Relaxed structures: Im-3m Na(111) on P6/mmm VB2(10-11)

3 cells of Na(111) on 8 of VB2(10-11), with [10-1] along [1-210]; the film is strained by +3.2% and +0.9% in the plane and −1.0% along its normal. The learned potential PET-MAD placed the film on the substrate, for up to three pairs of terminations. DFT then relaxed up to 6 Å on each side of the interface, with the rest of the substrate held and the rest of the film rigid, and the same atoms of each slab alone.

The interface (B96Na30V48), relaxed in r2SCAN+rVV10:
174
Lattice="-5.9712 0 0 2.9856 -15.8665 0 0 0 35.84" pbc="T T F"
B -2.985 -14.654 6.955
B 0.001 -14.654 6.955
B -1.492 -10.687 6.955
B 1.494 -10.687 6.955
B -2.985 -6.72 6.955
B 0.001 -6.72 6.955
B -4.477 -2.754 6.955
B -1.492 -2.754 6.955
B -1.493 -14.017 7.38
B 1.493 -14.017 7.38
V -2.986 -12.304 7.377
V 0 -12.304 7.377
B -2.985 -10.05 7.38
B 0 -10.05 7.38
V -1.493 -8.338 7.377
V 1.493 -8.338 7.377
B -4.478 -6.083 7.38
B -1.493 -6.083 7.38
V -2.986 -4.371 7.377
V 0 -4.371 7.377
B -2.985 -2.117 7.38
B 0 -2.117 7.38
V -4.479 -0.404 7.377
V -1.493 -0.404 7.377
B -1.492 -12.961 8.878
B 1.493 -12.961 8.878
B -2.985 -8.994 8.878
B 0 -8.994 8.878
B -4.478 -5.028 8.878
B -1.493 -5.028 8.878
B -2.985 -1.061 8.878
B 0 -1.061 8.878
V -2.985 -14.659 9.25
V 0.001 -14.659 9.25
V -1.492 -10.692 9.25
V 1.494 -10.692 9.25
V -2.985 -6.725 9.25
V 0.001 -6.725 9.25
V -4.478 -2.759 9.25
V -1.492 -2.759 9.25
B -2.985 -12.395 9.54
B 0 -12.395 9.54
B -1.493 -8.428 9.54
B 1.493 -8.428 9.54
B -2.985 -4.462 9.54
B 0 -4.462 9.54
B -4.478 -0.495 9.54
B -1.493 -0.495 9.54
B -1.493 -15.244 10.852
B 1.492 -15.244 10.852
B -2.986 -11.277 10.852
B 0 -11.277 10.852
B -4.479 -7.311 10.852
B -1.493 -7.311 10.852
B -2.986 -3.344 10.852
B 0 -3.344 10.852
V -1.493 -12.989 11.174
V 1.493 -12.989 11.174
V -2.986 -9.023 11.174
V 0 -9.023 11.174
V -4.478 -5.056 11.174
V -1.493 -5.056 11.174
V -2.986 -1.09 11.174
V 0 -1.09 11.174
B -2.986 -14.692 11.501
B 0 -14.692 11.501
B -1.493 -10.725 11.501
B 1.493 -10.725 11.501
B -2.986 -6.759 11.501
B 0 -6.759 11.501
B -4.478 -2.792 11.501
B -1.493 -2.792 11.501
B -2.986 -13.568 12.808
B 0 -13.568 12.808
B -1.493 -9.602 12.808
B 1.493 -9.602 12.808
B -2.986 -5.635 12.808
B 0 -5.635 12.808
B -4.478 -1.668 12.808
B -1.493 -1.668 12.808
V -1.492 -15.266 13.118
V 1.492 -15.266 13.118
V -2.986 -11.297 13.121
V 0 -11.299 13.119
V -4.479 -7.331 13.121
V -1.492 -7.332 13.121
V -2.986 -3.365 13.122
V 0 -3.366 13.122
B -1.493 -13.006 13.458
B 1.492 -13.006 13.458
B -2.986 -9.039 13.46
B 0 -9.04 13.46
B -4.479 -5.073 13.461
B -1.493 -5.073 13.461
B -2.986 -1.108 13.459
B 0 -1.108 13.458
B -2.985 -15.85 14.766
B 0.001 -15.852 14.769
B -1.493 -11.881 14.768
B 1.494 -11.88 14.768
B -2.984 -7.915 14.772
B 0.002 -7.916 14.773
B -4.477 -3.949 14.775
B -1.492 -3.949 14.775
V -2.984 -13.577 15.069
V 0.001 -13.572 15.076
V -1.49 -9.608 15.075
V 1.493 -9.609 15.072
V -2.983 -5.641 15.075
V 0.002 -5.64 15.082
V -4.478 -1.678 15.073
V -1.49 -1.678 15.075
B -1.493 -15.274 15.425
B 1.494 -15.274 15.425
B -2.985 -11.302 15.431
B 0 -11.308 15.435
B -4.479 -7.338 15.435
B -1.489 -7.34 15.435
B -2.984 -3.372 15.438
B 0 -3.375 15.44
B -1.49 -14.2 16.874
B 1.492 -14.2 16.875
V -1.509 -11.942 16.92
V 1.51 -11.941 16.922
B -2.984 -10.237 16.92
B -0.002 -10.239 16.896
V -2.987 -7.966 16.919
V 0.008 -7.975 16.934
B -4.476 -6.27 16.908
B -1.488 -6.268 16.892
V -4.468 -4.003 16.932
V -1.5 -4.005 16.936
B -2.985 -2.302 16.914
B 0 -2.3 16.897
V -2.985 -0.038 16.915
V 0.002 -0.041 16.921
B -2.985 -13.599 17.37
B 0.001 -13.586 17.378
B -1.49 -9.621 17.382
B 1.488 -9.627 17.368
B -2.98 -5.66 17.373
B 0.003 -5.65 17.383
B -4.48 -1.684 17.377
B -1.492 -1.682 17.38
Na -0.029 -11.056 19.422
Na 1.476 -14.591 19.453
Na -1.458 -14.526 19.451
Na -1.411 -6.556 19.526
Na -0.024 -2.753 19.518
Na -3.053 -9.438 19.603
Na -4.447 -6.046 19.622
Na -3.014 -1.953 19.643
Na -2.98 -12.131 21.21
Na -2.532 -4.404 22.143
Na 0.113 -9.374 22.189
Na -2.909 -15.714 22.275
Na 0.092 -13.342 22.974
Na -2.839 -7.893 23.111
Na 0.406 -3.009 23.253
Na -2.772 -11.52 24.418
Na 0.214 -6.231 24.418
Na -2.772 -0.943 24.418
Na -2.771 -15.036 25.637
Na 0.215 -9.747 25.637
Na -2.771 -4.458 25.637
Na 0.218 -13.266 26.965
Na -2.767 -7.978 26.965
Na 0.219 -2.689 26.965
Na -2.766 -11.496 27.927
Na 0.219 -6.207 27.927
Na -2.766 -0.918 27.927
Na -2.758 -14.991 29.039
Na 0.228 -9.702 29.039
Na -2.758 -4.413 29.039

The strained slab of Im-3m Na(111) alone (Na30), relaxed in r2SCAN+rVV10:
30
Lattice="-5.9712 0 0 2.9856 -15.8665 0 0 0 24" pbc="T T F"
Na -2.756 -15.106 6.826
Na 0.23 -9.828 6.818
Na -2.759 -4.542 6.821
Na 0.223 -13.324 8.042
Na -2.764 -8.037 8.042
Na 0.221 -2.744 8.032
Na -2.759 -11.548 8.909
Na 0.223 -6.26 8.909
Na -2.761 -0.973 8.907
Na -2.76 -15.061 10.266
Na 0.227 -9.77 10.267
Na -2.76 -4.481 10.266
Na 0.226 -13.281 11.544
Na -2.761 -7.992 11.543
Na 0.228 -2.704 11.542
Na -2.757 -11.502 12.561
Na 0.228 -6.213 12.561
Na -2.757 -0.924 12.561
Na -2.757 -15.017 13.78
Na 0.229 -9.729 13.78
Na -2.756 -4.44 13.78
Na 0.233 -13.248 15.108
Na -2.753 -7.959 15.108
Na 0.233 -2.67 15.108
Na -2.752 -11.477 16.07
Na 0.233 -6.188 16.07
Na -2.752 -0.9 16.07
Na -2.743 -14.972 17.182
Na 0.242 -9.684 17.182
Na -2.743 -4.395 17.182
